Relaxed structures from a DFT study of interstitial N at the coincidence interface of Al-terminated θ-CuAl2(001) with two sheets of graphene

They can include metastable forms and reference structures, such as a clean host or a free molecule. Learned potentials proposed many of the starting structures, and made any amorphous part.

A slab (Al60C80Cu30), relaxed in r2SCAN+rVV10 with the first 58 atoms held:
170
Lattice="5.9905 5.9905 0 -11.981 5.9905 0 0 0 29.23" pbc="T T F"
C -1.664 1.918 9.841
C -3.055 2.309 9.832
C 0.729 2.502 9.838
C -0.66 2.914 9.816
C -5.859 3.106 9.823
C -1.061 4.307 9.814
C -2.451 4.716 9.832
C -7.655 4.902 9.823
C 1.332 4.911 9.85
C -9.041 5.315 9.835
C -0.06 5.302 9.836
C -5.254 5.507 9.826
C 3.722 5.499 9.838
C 2.335 5.91 9.822
C -11.84 6.102 9.85
C -2.864 6.102 9.829
C -4.254 6.506 9.815
C -9.45 6.704 9.817
C -10.842 7.105 9.822
C 1.934 7.302 9.817
C -8.452 7.706 9.832
C 0.545 7.71 9.835
C -4.659 7.897 9.829
C -6.044 8.309 9.832
C -2.257 8.504 9.838
C -8.843 9.097 9.841
C -1.26 9.5 9.814
C -6.454 9.7 9.814
C -7.846 10.1 9.816
C -5.459 10.701 9.836
C 1.737 3.51 9.893
C -3.456 3.708 9.882
C -4.858 4.113 9.86
C -6.648 5.902 9.86
C 4.729 6.506 9.893
C -0.46 6.701 9.895
C -1.862 7.109 9.878
C -7.053 7.305 9.882
C -3.652 8.898 9.878
C -4.059 10.301 9.895
Cu -1.098 0.675 12.141
Cu 1.895 3.673 12.141
Cu -3.961 3.789 12.129
Cu -6.971 6.799 12.129
Cu -0.973 6.787 12.128
Cu -3.974 9.788 12.128
Al -3.086 1.701 13.387
Al -0.11 2.755 13.391
Al -7.935 4.728 13.38
Al -1.942 4.727 13.384
Al 3.975 4.66 13.391
Al -10.982 5.792 13.383
Al -4.933 5.828 13.38
Al 1.022 5.769 13.383
Al -9.06 7.675 13.387
Al -3.03 7.73 13.375
Al -6.034 8.819 13.384
Al -0.043 8.815 13.38
C -0.225 1.399 6.518
C -1.618 1.802 6.519
C 0.778 2.402 6.517
C -4.418 2.597 6.52
C -5.812 3 6.519
C -2.022 3.196 6.519
C -3.416 3.599 6.521
C 0.374 3.795 6.518
C -1.02 4.199 6.518
C -6.215 4.394 6.518
C 2.77 4.394 6.517
C -7.609 4.797 6.518
C 1.377 4.798 6.519
C -3.819 4.993 6.52
C -5.213 5.396 6.518
C 3.773 5.397 6.517
C -10.409 5.592 6.518
C -1.423 5.592 6.52
C -11.802 5.996 6.518
C -2.816 5.996 6.519
C -8.012 6.191 6.518
C 0.973 6.191 6.52
C -9.406 6.595 6.517
C -0.42 6.595 6.522
C -5.616 6.79 6.518
C 3.369 6.79 6.518
C -7.009 7.194 6.518
C 1.976 7.194 6.518
C -3.22 7.389 6.518
C -4.613 7.793 6.517
C -9.81 7.989 6.516
C -0.824 7.988 6.521
C -2.217 8.392 6.52
C -7.413 8.588 6.517
C -8.807 8.991 6.517
C -5.017 9.186 6.518
C -6.41 9.59 6.516
C -2.621 9.786 6.519
C -4.014 10.189 6.52
C -6.814 10.984 6.516
Cu -1.041 0.731 14.517
Cu 1.951 3.73 14.519
Cu -3.998 3.766 14.506
Cu -6.994 6.762 14.504
Cu -1.006 6.763 14.51
Cu -3.997 9.755 14.511
Al 1.015 1.69 15.719
Al -1.969 2.794 15.71
Al -6.047 4.716 15.698
Al -0.078 4.702 15.719
Al -9.045 5.806 15.711
Al -3.054 5.808 15.713
Al 2.909 5.787 15.719
Al -4.952 7.705 15.711
Al 1.034 7.707 15.713
Al -7.964 8.789 15.707
Al -1.953 8.804 15.717
Al -6.061 10.686 15.717
Cu -1.028 0.749 16.915
Cu 1.97 3.744 16.916
Cu -4.008 3.759 16.909
Cu -7.002 6.753 16.906
Cu -1.011 6.753 16.912
Cu -4.008 9.749 16.912
Al -3.048 1.725 18.095
Al -0.055 2.78 18.103
Al -7.971 4.724 18.096
Al -1.978 4.721 18.098
Al 4.001 4.715 18.102
Al -10.972 5.783 18.095
Al -4.977 5.785 18.09
Al 1.011 5.781 18.096
Al -9.034 7.714 18.094
Al -3.042 7.718 18.092
Al -6.037 8.78 18.095
Al -0.049 8.781 18.097
Cu -1.018 0.754 19.312
Cu -4.01 3.755 19.305
Cu 1.975 3.753 19.312
Cu -7.006 6.751 19.304
Cu -1.017 6.75 19.309
Cu -4.01 9.744 19.309
Al 1.031 1.706 20.479
Al -1.96 2.805 20.473
Al -6.063 4.702 20.467
Al -0.073 4.703 20.478
Al -9.054 5.803 20.474
Al -3.064 5.8 20.476
Al 2.925 5.803 20.479
Al -4.96 7.695 20.474
Al 1.029 7.698 20.475
Al -7.954 8.797 20.473
Al -1.962 8.795 20.477
Al -6.061 10.691 20.477
Cu -4.012 3.752 21.75
Cu -1.014 0.758 21.759
Cu 1.979 3.757 21.757
Cu -7.009 6.75 21.751
Cu -1.019 6.749 21.759
Cu -4.012 9.743 21.754
Al -3.089 1.686 22.723
Al -0.093 2.831 22.724
Al -7.93 4.68 22.722
Al -1.939 4.673 22.721
Al 4.054 4.676 22.724
Al -10.915 5.827 22.719
Al -4.941 5.815 22.72
Al 1.062 5.833 22.72
Al -9.081 7.678 22.722
Al -3.103 7.664 22.715
Al -6.085 8.82 22.722
Al -0.097 8.825 22.72

A slab (Al60C80Cu30N), relaxed in r2SCAN+rVV10 with the first 58 atoms held:
171
Lattice="5.9905 5.9905 0 -11.981 5.9905 0 0 0 29.23" pbc="T T F"
C -1.664 1.918 9.841
C -3.055 2.309 9.832
C 0.729 2.502 9.838
C -0.66 2.914 9.816
C -5.859 3.106 9.823
C -1.061 4.307 9.814
C -2.451 4.716 9.832
C -7.655 4.902 9.823
C 1.332 4.911 9.85
C -9.041 5.315 9.835
C -0.06 5.302 9.836
C -5.254 5.507 9.826
C 3.722 5.499 9.838
C 2.335 5.91 9.822
C -11.84 6.102 9.85
C -2.864 6.102 9.829
C -4.254 6.506 9.815
C -9.45 6.704 9.817
C -10.842 7.105 9.822
C 1.934 7.302 9.817
C -8.452 7.706 9.832
C 0.545 7.71 9.835
C -4.659 7.897 9.829
C -6.044 8.309 9.832
C -2.257 8.504 9.838
C -8.843 9.097 9.841
C -1.26 9.5 9.814
C -6.454 9.7 9.814
C -7.846 10.1 9.816
C -5.459 10.701 9.836
C 1.737 3.51 9.893
C -3.456 3.708 9.882
C -4.858 4.113 9.86
C -6.648 5.902 9.86
C 4.729 6.506 9.893
C -0.46 6.701 9.895
C -1.862 7.109 9.878
C -7.053 7.305 9.882
C -3.652 8.898 9.878
C -4.059 10.301 9.895
Cu -1.098 0.675 12.141
Cu 1.895 3.673 12.141
Cu -3.961 3.789 12.129
Cu -6.971 6.799 12.129
Cu -0.973 6.787 12.128
Cu -3.974 9.788 12.128
Al -3.086 1.701 13.387
Al -0.11 2.755 13.391
Al -7.935 4.728 13.38
Al -1.942 4.727 13.384
Al 3.975 4.66 13.391
Al -10.982 5.792 13.383
Al -4.933 5.828 13.38
Al 1.022 5.769 13.383
Al -9.06 7.675 13.387
Al -3.03 7.73 13.375
Al -6.034 8.819 13.384
Al -0.043 8.815 13.38
N -7.926 8.22 4.959
C -8.467 7.677 6.181
C -7.386 8.76 6.184
C 2.119 2.137 6.459
C -3.04 2.331 6.534
C -4.43 2.731 6.525
C -0.646 2.93 6.534
C -2.039 3.332 6.532
C 1.744 3.522 6.465
C 0.36 3.929 6.508
C -4.83 4.12 6.515
C 4.145 4.164 6.461
C -6.225 4.523 6.508
C 2.76 4.538 6.465
C -2.44 4.722 6.524
C -3.828 5.122 6.514
C -9.017 5.305 6.544
C -0.044 5.324 6.514
C -10.427 5.718 6.547
C -1.432 5.724 6.526
C -6.632 5.908 6.465
C 2.353 5.923 6.508
C -8.017 6.282 6.46
C 0.958 6.326 6.514
C -4.232 6.517 6.508
C -5.617 6.924 6.464
C 3.352 6.928 6.538
C -10.84 7.128 6.543
C -1.833 7.114 6.536
C -3.227 7.516 6.539
C 0.558 7.715 6.525
C -0.832 8.115 6.534
C -5.991 8.309 6.461
C -5.013 9.309 6.548
C -1.234 9.508 6.535
C -5.425 10.719 6.549
C -6.836 11.132 6.548
C -0.249 1.542 6.561
C 4.741 6.531 6.564
C -3.624 8.905 6.564
C -2.622 9.906 6.562
Cu -1.041 0.731 14.516
Cu 1.951 3.73 14.518
Cu -3.998 3.766 14.505
Cu -6.995 6.763 14.503
Cu -1.005 6.763 14.509
Cu -3.997 9.755 14.509
Al 1.016 1.689 15.717
Al -1.967 2.795 15.707
Al -6.048 4.715 15.696
Al -0.078 4.703 15.716
Al -9.046 5.807 15.709
Al -3.055 5.809 15.71
Al 2.909 5.787 15.717
Al -4.951 7.705 15.709
Al 1.036 7.705 15.71
Al -7.963 8.791 15.706
Al -1.952 8.804 15.715
Al -6.062 10.686 15.715
Cu -1.028 0.75 16.913
Cu 1.969 3.743 16.915
Cu -4.007 3.759 16.907
Cu -7.002 6.753 16.904
Cu -1.011 6.753 16.91
Cu -4.007 9.749 16.909
Al -3.048 1.724 18.092
Al -0.058 2.782 18.101
Al -7.969 4.723 18.093
Al -1.979 4.723 18.095
Al 4.002 4.713 18.1
Al -10.972 5.782 18.092
Al -4.976 5.785 18.087
Al 1.011 5.781 18.093
Al -9.035 7.713 18.091
Al -3.041 7.718 18.089
Al -6.037 8.78 18.093
Al -0.048 8.781 18.094
Cu -1.018 0.754 19.31
Cu -4.01 3.755 19.303
Cu 1.975 3.751 19.311
Cu -7.006 6.751 19.302
Cu -1.016 6.751 19.307
Cu -4.009 9.744 19.307
Al 1.03 1.705 20.477
Al -1.96 2.805 20.47
Al -6.063 4.702 20.465
Al -0.074 4.703 20.476
Al -9.054 5.803 20.471
Al -3.065 5.802 20.473
Al 2.925 5.801 20.477
Al -4.958 7.695 20.471
Al 1.032 7.697 20.473
Al -7.952 8.796 20.47
Al -1.961 8.796 20.475
Al -6.061 10.69 20.474
Cu -4.012 3.753 21.748
Cu -7.008 6.749 21.748
Cu -1.014 0.757 21.757
Cu 1.978 3.755 21.756
Cu -1.018 6.75 21.757
Cu -4.011 9.743 21.752
Al -3.089 1.686 22.718
Al -0.098 2.833 22.719
Al -7.929 4.679 22.719
Al -1.94 4.675 22.718
Al 4.058 4.671 22.719
Al -10.914 5.826 22.716
Al -4.939 5.817 22.717
Al 1.064 5.833 22.716
Al -9.08 7.675 22.718
Al -3.103 7.664 22.713
Al -6.083 8.817 22.72
Al -0.097 8.827 22.716

A slab (Al60C80Cu30N), relaxed in r2SCAN+rVV10 with the first 58 atoms held:
171
Lattice="5.9905 5.9905 0 -11.981 5.9905 0 0 0 29.23" pbc="T T F"
C -1.664 1.918 9.841
C -3.055 2.309 9.832
C 0.729 2.502 9.838
C -0.66 2.914 9.816
C -5.859 3.106 9.823
C -1.061 4.307 9.814
C -2.451 4.716 9.832
C -7.655 4.902 9.823
C 1.332 4.911 9.85
C -9.041 5.315 9.835
C -0.06 5.302 9.836
C -5.254 5.507 9.826
C 3.722 5.499 9.838
C 2.335 5.91 9.822
C -11.84 6.102 9.85
C -2.864 6.102 9.829
C -4.254 6.506 9.815
C -9.45 6.704 9.817
C -10.842 7.105 9.822
C 1.934 7.302 9.817
C -8.452 7.706 9.832
C 0.545 7.71 9.835
C -4.659 7.897 9.829
C -6.044 8.309 9.832
C -2.257 8.504 9.838
C -8.843 9.097 9.841
C -1.26 9.5 9.814
C -6.454 9.7 9.814
C -7.846 10.1 9.816
C -5.459 10.701 9.836
C 1.737 3.51 9.893
C -3.456 3.708 9.882
C -4.858 4.113 9.86
C -6.648 5.902 9.86
C 4.729 6.506 9.893
C -0.46 6.701 9.895
C -1.862 7.109 9.878
C -7.053 7.305 9.882
C -3.652 8.898 9.878
C -4.059 10.301 9.895
Cu -1.098 0.675 12.141
Cu 1.895 3.673 12.141
Cu -3.961 3.789 12.129
Cu -6.971 6.799 12.129
Cu -0.973 6.787 12.128
Cu -3.974 9.788 12.128
Al -3.086 1.701 13.387
Al -0.11 2.755 13.391
Al -7.935 4.728 13.38
Al -1.942 4.727 13.384
Al 3.975 4.66 13.391
Al -10.982 5.792 13.383
Al -4.933 5.828 13.38
Al 1.022 5.769 13.383
Al -9.06 7.675 13.387
Al -3.03 7.73 13.375
Al -6.034 8.819 13.384
Al -0.043 8.815 13.38
N -3.686 2.597 4.968
C -2.893 2.355 6.122
C -4.479 2.838 6.124
C -4.824 4.237 6.429
C 3.443 6.946 6.429
C -0.175 1.597 6.531
C -0.578 3.001 6.543
C -1.954 3.409 6.451
C 1.812 3.594 6.545
C -6.201 4.615 6.522
C 2.815 4.594 6.516
C -2.388 4.779 6.467
C -3.8 5.196 6.458
C -8.983 5.392 6.543
C 0.01 5.395 6.532
C -10.37 5.792 6.543
C -1.391 5.788 6.534
C -6.599 6.002 6.538
C 2.419 5.987 6.455
C -7.985 6.398 6.543
C 1.007 6.404 6.465
C -4.196 6.589 6.518
C 4.819 6.568 6.522
C -5.587 6.995 6.528
C -10.775 7.188 6.542
C -3.193 7.589 6.547
C -8.383 7.79 6.54
C 0.572 7.774 6.45
C -9.771 8.194 6.546
C -0.803 8.182 6.545
C -5.986 8.386 6.535
C -7.377 8.788 6.534
C -3.592 8.979 6.55
C -4.979 9.383 6.543
C -1.207 9.587 6.531
C -2.588 9.986 6.544
C -7.775 10.178 6.526
C -5.377 10.775 6.543
C -6.764 11.172 6.537
C 0.421 4.004 6.554
C -1.802 7.179 6.557
Cu -1.041 0.731 14.516
Cu 1.951 3.73 14.518
Cu -3.998 3.766 14.505
Cu -6.995 6.763 14.503
Cu -1.005 6.763 14.509
Cu -3.997 9.755 14.509
Al 1.016 1.689 15.717
Al -1.968 2.795 15.707
Al -6.048 4.715 15.696
Al -0.078 4.703 15.717
Al -9.046 5.807 15.709
Al -3.055 5.809 15.71
Al 2.909 5.787 15.717
Al -4.951 7.705 15.709
Al 1.036 7.706 15.71
Al -7.963 8.791 15.705
Al -1.953 8.804 15.715
Al -6.062 10.686 15.715
Cu -1.028 0.75 16.913
Cu 1.969 3.743 16.915
Cu -4.007 3.759 16.907
Cu -7.002 6.753 16.904
Cu -1.011 6.753 16.91
Cu -4.007 9.749 16.91
Al -3.048 1.725 18.092
Al -0.058 2.782 18.101
Al -7.97 4.723 18.093
Al -1.979 4.723 18.095
Al 4.002 4.713 18.1
Al -10.972 5.782 18.092
Al -4.976 5.785 18.087
Al 1.011 5.781 18.093
Al -9.035 7.712 18.091
Al -3.042 7.718 18.089
Al -6.037 8.78 18.093
Al -0.048 8.781 18.094
Cu -1.018 0.754 19.31
Cu -4.01 3.755 19.303
Cu 1.975 3.752 19.31
Cu -7.006 6.751 19.302
Cu -1.016 6.751 19.307
Cu -4.01 9.745 19.307
Al 1.03 1.705 20.477
Al -1.96 2.805 20.471
Al -6.063 4.702 20.466
Al -0.074 4.703 20.475
Al -9.055 5.803 20.471
Al -3.065 5.802 20.473
Al 2.925 5.801 20.477
Al -4.958 7.695 20.47
Al 1.032 7.697 20.473
Al -7.952 8.796 20.47
Al -1.961 8.797 20.475
Al -6.061 10.69 20.474
Cu -4.012 3.753 21.748
Cu -7.008 6.749 21.748
Cu -1.014 0.757 21.758
Cu 1.978 3.755 21.756
Cu -1.018 6.75 21.756
Cu -4.011 9.743 21.752
Al -3.09 1.685 22.718
Al -0.098 2.834 22.72
Al -7.929 4.68 22.719
Al -1.94 4.675 22.718
Al 4.057 4.671 22.719
Al -10.914 5.827 22.716
Al -4.939 5.818 22.717
Al 1.063 5.832 22.716
Al -9.08 7.676 22.718
Al -3.103 7.664 22.713
Al -6.083 8.817 22.72
Al -0.097 8.827 22.716
